Relaxed structures: TiAl3

In TiAl3, one Ti atom in 8 was replaced by Zr, Nb or Hf. All runs used one cell of 32 atoms, in which the atoms and the lattice relaxed.

TiAl3 (Pm-3m), relaxed in optPBE-vdW (VASP):
{"group": "Pm-3m", "cell": {"a": 3.987}, "sites": [["Al", "3c", 0, 0.5, 0.5], ["Ti", "1a", 0, 0, 0]]}

TiAl3 (Pm-3m), relaxed in r2SCAN+D3(BJ)-ATM (our DFT code):
{"group": "Pm-3m", "cell": {"a": 3.939}, "sites": [["Al", "3c", 0, 0.5, 0.5], ["Ti", "1a", 0, 0, 0]]}

Zr substituting for Ti in TiAl3 (Pm-3m), 1 in 8, relaxed in r2SCAN (our DFT code):
{"group": "Pm-3m", "cell": {"a": 7.947}, "sites": [["Al", "12i", 0, 0.2536, 0.2536], ["Al", "12j", 0.251, 0.251, 0.5], ["Ti", "1b", 0.5, 0.5, 0.5], ["Ti", "3c", 0, 0.5, 0.5], ["Ti", "3d", 0, 0, 0.5], ["Zr", "1a", 0, 0, 0]]}

Zr substituting for Ti in TiAl3 (Pm-3m), 1 in 8, relaxed in PBEsol (our DFT code):
{"group": "Pm-3m", "cell": {"a": 7.93}, "sites": [["Al", "12i", 0, 0.2535, 0.2535], ["Al", "12j", 0.2509, 0.2509, 0.5], ["Ti", "1b", 0.5, 0.5, 0.5], ["Ti", "3c", 0, 0.5, 0.5], ["Ti", "3d", 0, 0, 0.5], ["Zr", "1a", 0, 0, 0]]}

Zr substituting for Ti in TiAl3 (Pm-3m), 1 in 8, relaxed in optPBE-vdW (VASP):
{"group": "Pm-3m", "cell": {"a": 8.01}, "sites": [["Al", "12i", 0, 0.2537, 0.2537], ["Al", "12j", 0.251, 0.251, 0.5], ["Ti", "1b", 0.5, 0.5, 0.5], ["Ti", "3c", 0, 0.5, 0.5], ["Ti", "3d", 0, 0, 0.5], ["Zr", "1a", 0, 0, 0]]}

Zr substituting for Ti in TiAl3 (Pm-3m), 1 in 8, relaxed in r2SCAN+D3(BJ)-ATM (our DFT code):
{"group": "Pm-3m", "cell": {"a": 7.913}, "sites": [["Al", "12i", 0, 0.2536, 0.2536], ["Al", "12j", 0.251, 0.251, 0.5], ["Ti", "1b", 0.5, 0.5, 0.5], ["Ti", "3c", 0, 0.5, 0.5], ["Ti", "3d", 0, 0, 0.5], ["Zr", "1a", 0, 0, 0]]}

Zr substituting for Ti in TiAl3 (Pm-3m), 1 in 8, relaxed in HSE06 (our DFT code):
{"group": "Pm-3m", "cell": {"a": 7.948}, "sites": [["Al", "12i", 0, 0.2536, 0.2536], ["Al", "12j", 0.251, 0.251, 0.5], ["Ti", "1b", 0.5, 0.5, 0.5], ["Ti", "3c", 0, 0.5, 0.5], ["Ti", "3d", 0, 0, 0.5], ["Zr", "1a", 0, 0, 0]]}

Nb substituting for Ti in TiAl3 (Pm-3m), 1 in 8, relaxed in r2SCAN (our DFT code):
{"group": "Pm-3m", "cell": {"a": 7.917}, "sites": [["Al", "12i", 0, 0.2514, 0.2514], ["Al", "12j", 0.25, 0.25, 0.5], ["Nb", "1a", 0, 0, 0], ["Ti", "1b", 0.5, 0.5, 0.5], ["Ti", "3c", 0, 0.5, 0.5], ["Ti", "3d", 0, 0, 0.5]]}

Nb substituting for Ti in TiAl3 (Pm-3m), 1 in 8, relaxed in PBEsol (our DFT code):
{"group": "Pm-3m", "cell": {"a": 7.902}, "sites": [["Al", "12i", 0, 0.2513, 0.2513], ["Al", "12j", 0.25, 0.25, 0.5], ["Nb", "1a", 0, 0, 0], ["Ti", "1b", 0.5, 0.5, 0.5], ["Ti", "3c", 0, 0.5, 0.5], ["Ti", "3d", 0, 0, 0.5]]}

Nb substituting for Ti in TiAl3 (Pm-3m), 1 in 8, relaxed in optPBE-vdW (VASP):
{"group": "Pm-3m", "cell": {"a": 7.98}, "sites": [["Al", "12i", 0, 0.2514, 0.2514], ["Al", "12j", 0.25, 0.25, 0.5], ["Nb", "1a", 0, 0, 0], ["Ti", "1b", 0.5, 0.5, 0.5], ["Ti", "3c", 0, 0.5, 0.5], ["Ti", "3d", 0, 0, 0.5]]}

Nb substituting for Ti in TiAl3 (Pm-3m), 1 in 8, relaxed in r2SCAN+D3(BJ)-ATM (our DFT code):
{"group": "Pm-3m", "cell": {"a": 7.884}, "sites": [["Al", "12i", 0, 0.2514, 0.2514], ["Al", "12j", 0.2501, 0.2501, 0.5], ["Nb", "1a", 0, 0, 0], ["Ti", "1b", 0.5, 0.5, 0.5], ["Ti", "3c", 0, 0.5, 0.5], ["Ti", "3d", 0, 0, 0.5]]}

Nb substituting for Ti in TiAl3 (Pm-3m), 1 in 8, relaxed in HSE06 (our DFT code):
{"group": "Pm-3m", "cell": {"a": 7.918}, "sites": [["Al", "12i", 0, 0.2514, 0.2514], ["Al", "12j", 0.2499, 0.2499, 0.5], ["Nb", "1a", 0, 0, 0], ["Ti", "1b", 0.5, 0.5, 0.5], ["Ti", "3c", 0, 0.5, 0.5], ["Ti", "3d", 0, 0, 0.5]]}

Hf substituting for Ti in TiAl3 (Pm-3m), 1 in 8, relaxed in r2SCAN (our DFT code):
{"group": "Pm-3m", "cell": {"a": 7.94}, "sites": [["Al", "12i", 0, 0.2528, 0.2528], ["Al", "12j", 0.2507, 0.2507, 0.5], ["Hf", "1a", 0, 0, 0], ["Ti", "1b", 0.5, 0.5, 0.5], ["Ti", "3c", 0, 0.5, 0.5], ["Ti", "3d", 0, 0, 0.5]]}

Hf substituting for Ti in TiAl3 (Pm-3m), 1 in 8, relaxed in PBEsol (our DFT code):
{"group": "Pm-3m", "cell": {"a": 7.925}, "sites": [["Al", "12i", 0, 0.2528, 0.2528], ["Al", "12j", 0.2507, 0.2507, 0.5], ["Hf", "1a", 0, 0, 0], ["Ti", "1b", 0.5, 0.5, 0.5], ["Ti", "3c", 0, 0.5, 0.5], ["Ti", "3d", 0, 0, 0.5]]}

Hf substituting for Ti in TiAl3 (Pm-3m), 1 in 8, relaxed in optPBE-vdW (VASP):
{"group": "Pm-3m", "cell": {"a": 8.005}, "sites": [["Al", "12i", 0, 0.253, 0.253], ["Al", "12j", 0.2508, 0.2508, 0.5], ["Hf", "1a", 0, 0, 0], ["Ti", "1b", 0.5, 0.5, 0.5], ["Ti", "3c", 0, 0.5, 0.5], ["Ti", "3d", 0, 0, 0.5]]}

Hf substituting for Ti in TiAl3 (Pm-3m), 1 in 8, relaxed in r2SCAN+D3(BJ)-ATM (our DFT code):
{"group": "Pm-3m", "cell": {"a": 7.906}, "sites": [["Al", "12i", 0, 0.2528, 0.2528], ["Al", "12j", 0.2507, 0.2507, 0.5], ["Hf", "1a", 0, 0, 0], ["Ti", "1b", 0.5, 0.5, 0.5], ["Ti", "3c", 0, 0.5, 0.5], ["Ti", "3d", 0, 0, 0.5]]}

Hf substituting for Ti in TiAl3 (Pm-3m), 1 in 8, relaxed in HSE06 (our DFT code):
{"group": "Pm-3m", "cell": {"a": 7.944}, "sites": [["Al", "12i", 0, 0.2531, 0.2531], ["Al", "12j", 0.2508, 0.2508, 0.5], ["Hf", "1a", 0, 0, 0], ["Ti", "1b", 0.5, 0.5, 0.5], ["Ti", "3c", 0, 0.5, 0.5], ["Ti", "3d", 0, 0, 0.5]]}
